Relaxed crystal structures

BaThF6 (C2), relaxed in r2SCAN:
{"group": "C2", "cell": {"a": 12.886, "b": 7.378, "c": 7.531, "beta": 91.2}, "sites": [["Ba", "2a", 0, 0.66, 0], ["Th", "4c", 0.3255, 0.6728, -0.0012], ["Th", "2b", 0, 0.3441, 0.5], ["Ba", "4c", 0.1663, 0.8181, 0.498], ["F", "4c", 0.0426, 0.3276, 0.8308], ["F", "4c", 0.1773, 0.7415, 0.8355], ["F", "4c", 0.8133, 0.881, 0.8571], ["F", "4c", 0.9771, 0.6206, 0.6623], ["F", "4c", 0.8648, 0.2054, 0.6909], ["F", "4c", 0.183, 0.118, 0.7025], ["F", "4c", 0.3242, 0.983, 0.9254], ["F", "4c", 0.342, 0.9667, 0.4402], ["F", "2a", 0, 0.0259, 0], ["F", "2b", 0, 0.0294, 0.5]]}

BaUF6 (C2), relaxed in r2SCAN:
{"group": "C2", "cell": {"a": 12.86, "b": 7.284, "c": 7.467, "beta": 91.43}, "sites": [["Ba", "2a", 0, 0.66, 0], ["U", "4c", 0.3267, 0.6753, -0.0029], ["U", "2b", 0, 0.3463, 0.5], ["Ba", "4c", 0.1663, 0.8188, 0.4959], ["F", "4c", 0.0482, 0.331, 0.833], ["F", "4c", 0.1821, 0.728, 0.8317], ["F", "4c", 0.8152, 0.8849, 0.8616], ["F", "4c", 0.9788, 0.6184, 0.6601], ["F", "4c", 0.87, 0.206, 0.6966], ["F", "4c", 0.1831, 0.115, 0.7083], ["F", "4c", 0.323, 0.9822, 0.9219], ["F", "4c", 0.3436, 0.9603, 0.444], ["F", "2a", 0, 0.0298, 0], ["F", "2b", 0, 0.0366, 0.5]]}

BaLaF5 (P4/mmm), relaxed in r2SCAN:
{"group": "P4/mmm", "cell": {"a": 4.076, "c": 6.55}, "sites": [["La", "1a", 0, 0, 0], ["Ba", "1d", 0.5, 0.5, 0.5], ["F", "4i", 0, 0.5, 0.2], ["F", "1b", 0, 0, 0.5]]}

BaPuF6 (C2), relaxed in r2SCAN:
{"group": "C2", "cell": {"a": 12.796, "b": 7.236, "c": 7.41, "beta": 91.42}, "sites": [["Ba", "2a", 0, 0.66, 0], ["Pu", "4c", 0.3253, 0.6744, -0.0002], ["Pu", "2b", 0, 0.3459, 0.5], ["Ba", "4c", 0.1668, 0.8184, 0.4958], ["F", "4c", 0.0496, 0.3288, 0.8245], ["F", "4c", 0.1815, 0.7266, 0.8328], ["F", "4c", 0.8128, 0.8811, 0.8632], ["F", "4c", 0.9794, 0.6163, 0.6601], ["F", "4c", 0.8683, 0.2051, 0.7019], ["F", "4c", 0.1861, 0.1151, 0.7086], ["F", "4c", 0.3226, 0.9786, 0.9225], ["F", "4c", 0.3448, 0.962, 0.447], ["F", "2a", 0, 0.0316, 0], ["F", "2b", 0, 0.0374, 0.5]]}

BaThF6 (Cm), relaxed in r2SCAN:
{"group": "Cm", "cell": {"a": 7.363, "b": 12.846, "c": 7.582, "beta": 91.71}, "sites": [["Ba", "2a", 0.665, 0, 0.25], ["Th", "4b", 0.1505, 0.1607, 0.245], ["Th", "2a", 0.3434, 0, 0.721], ["Ba", "4b", 0.8316, 0.1614, 0.7442], ["F", "2a", 0.0131, 0, 0.3406], ["F", "2a", 0.0475, 0, 0.7872], ["F", "4b", 0.9785, 0.3212, 0.2043], ["F", "4b", 0.9752, 0.342, 0.7053], ["F", "2a", 0.2548, 0, 0.093], ["F", "4b", 0.8942, 0.1231, 0.0819], ["F", "2a", 0.6614, 0, 0.5917], ["F", "4b", 0.151, 0.1464, 0.5576], ["F", "2a", 0.3486, 0, 0.4147], ["F", "4b", 0.8043, 0.1939, 0.3863], ["F", "2a", 0.5806, 0, 0.918], ["F", "4b", 0.1948, 0.1919, 0.9529]]}

BaPaOF5 (C2), relaxed in r2SCAN:
{"group": "C2", "cell": {"a": 13.146, "b": 7.392, "c": 7.526, "beta": 90.02}, "sites": [["Ba", "2a", 0, 0.66, 0], ["Pa", "4c", 0.3303, 0.6545, -0.0449], ["Pa", "2b", 0, 0.3784, 0.5], ["Ba", "4c", 0.1558, 0.867, 0.5288], ["F", "4c", -0.0241, 0.3409, 0.8058], ["F", "4c", 0.1759, 0.7682, 0.8635], ["F", "4c", 0.8561, 0.8914, 0.8199], ["F", "4c", 0.9874, 0.6548, 0.6566], ["F", "4c", 0.8221, 0.1938, 0.6598], ["O", "4c", 0.1741, 0.1421, 0.7962], ["F", "4c", 0.3188, 0.9614, 1.0002], ["F", "4c", 0.3453, 0.9826, 0.4534], ["F", "2a", 0, 0.0455, 0], ["O", "2b", 0, 0.1206, 0.5]]}

BaPaOF5 (C2), relaxed in r2SCAN:
{"group": "C2", "cell": {"a": 12.716, "b": 7.559, "c": 7.363, "beta": 87.22}, "sites": [["Ba", "2a", 0, 0.66, 0], ["Pa", "4c", 0.357, 0.6639, -0.0632], ["Pa", "2b", 0, 0.3446, 0.5], ["Ba", "4c", 0.1711, 0.8225, 0.5178], ["F", "4c", 0.0195, 0.3152, 0.8244], ["F", "4c", 0.1928, 0.7313, 0.8592], ["F", "4c", 0.8432, 0.899, 0.8238], ["F", "4c", 0.9613, 0.6045, 0.6592], ["O", "4c", 0.8674, 0.2249, 0.6499], ["F", "4c", 0.1908, 0.1141, 0.7769], ["F", "4c", 0.3355, 0.9441, 0.972], ["F", "4c", 0.3495, 0.971, 0.4071], ["O", "2a", 0, 0.0281, 0], ["F", "2b", 0, 0.0216, 0.5]]}

BaCmF6 (C2), relaxed in r2SCAN:
{"group": "C2", "cell": {"a": 13.047, "b": 7.366, "c": 7.638, "beta": 91.61}, "sites": [["Ba", "2a", 0, 0.66, 0], ["Cm", "4c", 0.321, 0.6407, -0.0438], ["Cm", "2b", 0, 0.3921, 0.5], ["Ba", "4c", 0.1567, 0.8505, 0.5156], ["F", "4c", 0.0075, 0.3574, 0.7752], ["F", "4c", 0.1743, 0.753, 0.8485], ["F", "4c", 0.8468, 0.8746, 0.8362], ["F", "4c", 0.9898, 0.674, 0.658], ["F", "4c", 0.8344, 0.184, 0.6792], ["F", "4c", 0.1818, 0.1254, 0.7684], ["F", "4c", 0.3237, 0.9483, 0.984], ["F", "4c", 0.3399, 0.9842, 0.4694], ["F", "2a", 0, 0.076, 0], ["F", "2b", 0, 0.0884, 0.5]]}

BaPuF6 (C2), relaxed in r2SCAN:
{"group": "C2", "cell": {"a": 12.687, "b": 7.406, "c": 7.48, "beta": 86.21}, "sites": [["Ba", "2a", 0, 0.66, 0], ["Pu", "4c", 0.3374, 0.6764, -0.0484], ["Pu", "2b", 0, 0.3767, 0.5], ["Ba", "4c", 0.1651, 0.8504, 0.5162], ["F", "4c", -0.0046, 0.326, 0.8191], ["F", "4c", 0.1828, 0.7668, 0.8564], ["F", "4c", 0.8513, 0.915, 0.8225], ["F", "4c", 0.9632, 0.6351, 0.6584], ["F", "4c", 0.8441, 0.238, 0.6463], ["F", "4c", 0.1846, 0.1386, 0.7592], ["F", "4c", 0.3188, 0.9766, 0.9754], ["F", "4c", 0.3503, 0.9917, 0.4092], ["F", "2a", 0, 0.0374, 0], ["F", "2b", 0, 0.0699, 0.5]]}
